Relaxed point defects in Ta3N5 (Cmcm)

Each is one defect in a periodic cell, named by the atoms that it adds and removes. Nearby atoms may have rearranged, and its site needn't be the most stable one. Unless it was free, the lattice is the bulk crystal's, which may come from another functional.

Ta in place of one N atom (N49Ta31, charge +5, atomic moments summing to 0.5 μB), loosely relaxed in r2SCAN:
80
Lattice="0 -10.2603 0 0 0 10.2961 -9.6818 -5.1302 0" pbc="T T T"
Ta -0.064 -1.38 0.526
Ta -7.765 -11.695 0.584
Ta -3.87 -11.667 0.585
Ta -5.808 -6.568 0.6
Ta -1.986 -6.508 0.608
N -5.812 -12.264 0.776
N -3.918 -7.095 0.775
N -0.033 -7.104 0.764
N -1.907 -1.959 0.862
N -7.814 -9.806 1.126
N -3.806 -9.818 1.193
N -7.854 -6.925 1.182
N -1.965 -4.666 1.2
N -9.448 -14.89 1.254
N -6.152 -4.688 1.268
Ta -5.836 -13.323 2.569
N -7.774 -12.764 2.571
Ta -7.522 -8.489 2.571
Ta -3.813 -8.364 2.57
Ta -0.074 -8.127 2.572
N -5.747 -7.853 2.569
N -1.977 -7.531 2.571
Ta -7.86 -5.266 2.577
Ta -2.071 -3.176 2.568
N -3.885 -2.525 2.571
N -9.441 -14.888 3.89
N -6.156 -4.689 3.87
N -1.938 -4.662 3.944
N -7.813 -9.806 4.021
N -3.809 -9.817 3.951
N -7.856 -6.929 3.968
N -1.909 -1.958 4.279
N -5.813 -12.267 4.364
N -3.918 -7.091 4.362
N -0.034 -7.106 4.378
Ta -5.811 -6.567 4.544
Ta -1.987 -6.506 4.539
Ta -7.767 -11.698 4.561
Ta -3.87 -11.665 4.555
Ta -0.068 -1.376 4.617
Ta -3.918 -8.925 5.774
Ta -0.042 -8.876 5.785
N -5.888 -8.289 5.845
Ta -5.82 -3.787 5.782
Ta -1.931 -3.81 5.781
N -7.758 -13.417 5.889
Ta -7.78 -9.016 5.863
N -9.662 -8.255 5.873
N -1.977 -8.303 5.893
N -3.87 -3.192 5.872
N -5.792 -5.649 6.344
N -7.76 -10.813 6.421
N -3.933 -10.779 6.378
N -1.936 -5.633 6.389
N -0.071 -0.474 6.382
N -5.81 -13.094 7.719
Ta -7.753 -12.379 7.721
N -7.764 -7.866 7.722
N -3.93 -7.87 7.719
N -0.025 -7.898 7.716
Ta -5.833 -7.15 7.718
Ta -1.98 -7.183 7.722
N -1.938 -2.721 7.721
Ta -3.864 -2.057 7.719
Ta -0.011 -2.029 7.722
N -7.753 -10.814 9.02
N -3.936 -10.779 9.058
N -5.789 -5.649 9.094
N -1.928 -5.634 9.05
N -0.054 -0.474 9.057
N -7.761 -13.418 9.55
N -1.975 -8.308 9.544
Ta -7.778 -9.017 9.573
N -9.663 -8.26 9.568
N -5.889 -8.29 9.599
N -3.87 -3.191 9.57
Ta -3.918 -8.923 9.666
Ta -0.04 -8.876 9.664
Ta -5.819 -3.788 9.653
Ta -1.933 -3.809 9.656

Ta in place of one N atom (N49Ta31, charge +7, atomic moments summing to 0.6 μB), loosely relaxed in r2SCAN:
80
Lattice="0 -10.2603 0 0 0 10.2961 -9.6818 -5.1302 0" pbc="T T T"
Ta -7.669 -11.652 0.54
Ta -2.015 -6.523 0.545
Ta -0.003 -1.272 0.467
Ta -3.846 -11.599 0.602
Ta -5.838 -6.464 0.599
N -5.77 -12.167 0.793
N -3.915 -7.027 0.794
N -9.681 -12.038 0.908
N -7.844 -7.053 0.937
N -1.84 -1.929 0.941
N -9.655 -14.834 1.147
N -3.817 -9.75 1.197
N -5.866 -4.619 1.201
N -8.112 -9.78 1.261
N -1.561 -4.656 1.265
N -7.788 -12.605 2.572
Ta -9.677 -10.495 2.576
Ta -3.797 -8.272 2.572
Ta -0.011 -8.348 2.572
Ta -7.559 -8.223 2.569
N -5.751 -7.725 2.57
N -1.9 -7.514 2.573
Ta -5.898 -3.135 2.57
Ta -2.127 -3.096 2.569
N -3.936 -2.583 2.571
N -8.115 -9.78 3.877
N -3.805 -9.749 3.948
N -1.563 -4.658 3.876
N -5.863 -4.618 3.944
N -9.663 -14.836 4
N -7.846 -7.056 4.204
N 0.001 -6.908 4.243
N -1.839 -1.936 4.202
N -5.768 -12.162 4.345
N -3.918 -7.029 4.348
Ta -3.849 -11.601 4.542
Ta -5.839 -6.465 4.544
Ta -7.669 -11.65 4.602
Ta -2.018 -6.523 4.599
Ta -0.004 -1.274 4.678
Ta -9.679 -13.926 5.807
Ta -7.772 -8.857 5.787
Ta -3.908 -8.871 5.776
Ta -5.772 -3.739 5.773
Ta -1.907 -3.73 5.792
N -3.825 -3.124 5.844
N -7.736 -13.314 5.882
N -5.85 -8.256 5.853
N -9.679 -8.174 5.923
N -1.937 -8.187 5.88
N -7.631 -10.674 6.372
N -3.834 -10.726 6.367
N -5.854 -5.594 6.366
N -2.051 -5.55 6.37
N -0.004 -0.382 6.425
N -5.771 -12.952 7.721
N -9.676 -12.859 7.719
Ta -7.689 -12.21 7.72
Ta -3.847 -12.242 7.719
N -7.753 -7.859 7.719
N -3.895 -7.823 7.72
Ta -9.668 -7.117 7.72
Ta -5.817 -7.114 7.72
Ta -1.969 -7.084 7.72
N -1.921 -2.744 7.721
N -0.013 -0.384 9.018
N -7.635 -10.675 9.062
N -3.826 -10.726 9.071
N -5.85 -5.593 9.072
N -2.047 -5.55 9.066
N -9.678 -8.174 9.519
Ta -9.679 -13.927 9.627
N -7.74 -13.315 9.555
N -5.849 -8.257 9.588
N -1.937 -8.186 9.559
Ta -1.909 -3.73 9.645
N -3.826 -3.128 9.599
Ta -7.772 -8.859 9.655
Ta -3.909 -8.87 9.664
Ta -5.77 -3.736 9.667

Ta in place of one N atom (N49Ta31, charge -1, atomic moments summing to 0.7 μB), loosely relaxed in r2SCAN:
80
Lattice="0 -10.2603 0 0 0 10.2961 -9.6818 -5.1302 0" pbc="T T T"
Ta -3.894 -11.651 0.622
Ta -1.816 -6.591 0.642
Ta -5.777 -6.52 0.619
Ta -7.814 -11.675 0.672
N -7.759 -7.136 0.748
N -1.924 -1.994 0.744
Ta 0 -1.339 0.683
N -5.834 -12.215 0.762
N -3.856 -7.076 0.789
N -3.869 -9.786 1.245
N -5.833 -4.654 1.241
N -9.678 -14.941 1.32
N -7.813 -9.812 1.254
N -1.903 -4.682 1.256
N -1.878 -7.542 2.543
N -7.798 -12.678 2.569
Ta -7.757 -8.267 2.551
Ta -0.003 -8.269 2.615
Ta -3.868 -8.221 2.559
N -5.807 -7.595 2.579
Ta -1.948 -3.155 2.554
Ta -5.832 -3.101 2.555
N -3.886 -2.451 2.579
N -0.004 -2.444 2.606
N -7.733 -9.785 3.937
N -3.851 -9.79 3.915
N -5.823 -4.658 3.917
N -1.936 -4.655 3.942
N -0.002 -9.788 3.973
N -5.828 -12.243 4.393
N -7.741 -7.106 4.387
N -3.851 -7.103 4.371
N -0.001 -7.105 4.44
N -1.939 -1.982 4.403
Ta -3.875 -11.641 4.506
Ta -5.8 -6.504 4.522
Ta 0.001 -1.424 4.546
Ta -7.749 -11.623 4.555
Ta -1.921 -6.486 4.565
Ta -0.006 -8.912 5.741
Ta -7.73 -8.882 5.76
Ta -3.885 -8.921 5.767
Ta -5.798 -3.78 5.769
Ta -1.948 -3.745 5.777
N -7.751 -13.455 5.945
N -9.674 -8.275 5.915
N -5.81 -8.297 5.895
N -1.932 -8.324 5.942
N -3.867 -3.172 5.899
N -3.908 -10.762 6.365
N -7.764 -10.736 6.38
N -9.68 -5.614 6.411
N -5.777 -5.631 6.366
N -1.912 -5.608 6.385
N -5.757 -13.035 7.711
Ta -7.663 -12.298 7.717
Ta -3.872 -12.277 7.735
N -3.925 -7.927 7.71
N -7.734 -7.816 7.748
Ta -5.791 -7.152 7.739
Ta -2.022 -7.174 7.736
Ta -9.676 -7.126 7.739
N -1.94 -2.676 7.732
N 0.001 -7.489 7.833
N -2.233 -5.627 9.047
Ta -0.009 -5.647 8.979
N -7.463 -10.761 9.06
N -3.87 -10.745 9.081
N -9.68 -5.674 9.128
N -5.796 -5.617 9.078
N -0.011 -3.551 9.413
N -7.768 -13.463 9.542
N -5.764 -8.26 9.562
N -1.92 -8.329 9.552
N -3.924 -3.136 9.553
Ta -7.681 -8.9 9.678
Ta -3.864 -8.903 9.715
Ta -5.812 -3.772 9.708
Ta -2.013 -3.783 9.723
Ta -9.67 -14.018 9.768

Ta in place of one N atom (N49Ta31, charge -3, atomic moments summing to 0.7 μB), loosely relaxed in r2SCAN:
80
Lattice="0 -10.2603 0 0 0 10.2961 -9.6818 -5.1302 0" pbc="T T T"
Ta -3.918 -11.65 0.621
Ta -1.669 -6.608 0.597
Ta -5.755 -6.518 0.616
Ta -7.946 -11.668 0.661
N -7.76 -7.116 0.749
N -1.937 -1.968 0.742
Ta -0.003 -1.328 0.663
N -5.847 -12.233 0.764
N -3.861 -7.084 0.795
N -9.677 -14.937 1.318
N -7.714 -9.794 1.278
N -3.898 -9.788 1.256
N -5.812 -4.656 1.251
N -1.989 -4.673 1.286
Ta -5.834 -13.344 2.539
Ta -7.764 -8.256 2.543
Ta -3.873 -8.2 2.54
N -1.898 -7.565 2.547
Ta -1.953 -3.158 2.538
N -7.773 -12.681 2.579
Ta -0.008 -8.238 2.568
N -5.816 -7.562 2.589
N -3.884 -2.421 2.586
N -0.009 -2.441 2.612
N -7.754 -9.783 3.94
N -3.862 -9.788 3.92
N -5.819 -4.656 3.919
N -1.93 -4.653 3.945
N -9.669 -14.906 3.987
N -5.818 -12.242 4.395
N -7.747 -7.098 4.397
N -3.86 -7.104 4.373
N 0 -7.078 4.444
N -1.94 -1.973 4.413
Ta -7.752 -11.631 4.544
Ta -3.871 -11.636 4.511
Ta -5.802 -6.502 4.518
Ta -1.916 -6.496 4.547
Ta -0.003 -1.398 4.541
Ta -7.734 -8.891 5.761
Ta -3.884 -8.923 5.763
Ta -0.004 -8.916 5.762
Ta -5.799 -3.779 5.764
Ta -1.946 -3.756 5.774
N -7.739 -13.458 5.932
N -9.676 -8.294 5.913
N -5.813 -8.296 5.895
N -1.941 -8.334 5.924
N -3.865 -3.168 5.901
N -3.903 -10.76 6.378
N -7.721 -10.742 6.374
N -5.777 -5.629 6.373
N -1.953 -5.618 6.371
N -0.005 -0.488 6.422
N -5.747 -13.046 7.716
Ta -7.662 -12.307 7.729
Ta -3.861 -12.284 7.744
N -3.929 -7.927 7.712
Ta -9.679 -7.151 7.747
Ta -5.797 -7.156 7.742
Ta -2.011 -7.183 7.737
N -1.942 -2.687 7.737
N -9.678 -12.621 7.758
N -7.733 -7.827 7.751
N -7.456 -10.766 9.049
Ta -0.002 -5.653 8.959
N -2.22 -5.636 9.033
N -3.896 -10.744 9.082
N -5.782 -5.615 9.077
N -0.007 -0.553 9.094
N -0.007 -3.534 9.435
N -7.753 -13.483 9.55
N -1.937 -8.354 9.556
N -5.774 -8.255 9.564
N -3.91 -3.138 9.565
Ta -9.662 -14.014 9.744
Ta -7.692 -8.921 9.727
Ta -3.87 -8.898 9.732
Ta -5.801 -3.767 9.724
Ta -1.986 -3.811 9.778

Ta in place of one N atom (N49Ta31, charge -5, atomic moments summing to 0.7 μB), loosely relaxed in r2SCAN:
80
Lattice="0 -10.2603 0 0 0 10.2961 -9.6818 -5.1302 0" pbc="T T T"
Ta -7.887 -11.77 0.627
Ta -3.882 -11.65 0.62
Ta -1.779 -6.648 0.607
Ta -5.788 -6.516 0.59
Ta -9.677 -6.438 0.613
N -1.919 -1.981 0.738
N -5.796 -12.251 0.771
N -7.76 -7.122 0.757
N -3.896 -7.108 0.788
N -7.689 -9.816 1.288
N -3.866 -9.796 1.265
N -0.001 -9.824 1.329
N -5.847 -4.668 1.257
N -2.016 -4.686 1.31
Ta -7.767 -8.275 2.546
Ta -0.007 -8.197 2.458
Ta -1.942 -3.159 2.544
N -7.73 -12.678 2.606
Ta -3.883 -8.208 2.564
N -5.822 -7.565 2.607
N -1.956 -7.523 2.604
Ta -5.822 -3.086 2.561
N -3.864 -2.416 2.595
N -0.005 -2.441 2.619
N -7.768 -9.782 3.942
N -3.881 -9.786 3.924
N -5.793 -4.654 3.922
N -0.001 -9.75 3.969
N -1.901 -4.645 3.95
N -9.677 -12.178 4.449
N -5.798 -12.238 4.412
N -7.752 -7.093 4.397
N -3.883 -7.101 4.406
N -1.933 -1.957 4.41
Ta -7.753 -11.629 4.533
Ta -3.856 -11.635 4.527
Ta -5.81 -6.503 4.515
Ta -1.907 -6.503 4.523
Ta -0.002 -1.377 4.512
Ta -0.006 -8.898 5.73
Ta -7.754 -8.893 5.782
Ta -3.895 -8.909 5.77
Ta -5.788 -3.77 5.775
Ta -1.93 -3.77 5.791
N -7.732 -13.462 5.919
N -9.678 -8.28 5.902
N -5.83 -8.297 5.891
N -1.95 -8.327 5.911
N -3.846 -3.168 5.897
N -3.875 -10.752 6.384
N -7.712 -10.743 6.374
N -5.803 -5.622 6.376
N -1.978 -5.613 6.374
N -0.001 -0.465 6.403
N -5.719 -13.032 7.691
Ta -7.661 -12.338 7.737
N -3.958 -7.92 7.695
N -7.751 -7.813 7.732
N -0.003 -7.465 7.729
Ta -5.826 -7.152 7.739
Ta -2.028 -7.197 7.742
N -1.919 -2.676 7.735
Ta -3.838 -12.285 7.756
Ta -9.674 -7.087 7.757
N -7.462 -10.789 9.032
Ta -0.01 -5.696 8.978
N -2.232 -5.65 9.019
N -3.918 -10.753 9.088
N -9.675 -5.658 9.103
N -5.746 -5.623 9.08
N -9.676 -8.675 9.444
N -7.699 -13.538 9.472
N -1.984 -8.413 9.479
N -5.8 -8.269 9.543
N -3.881 -3.146 9.553
Ta -3.881 -8.895 9.736
Ta -5.797 -3.753 9.739
Ta -7.701 -8.969 9.778
Ta -1.966 -3.84 9.798
Ta -0.001 -8.704 9.893
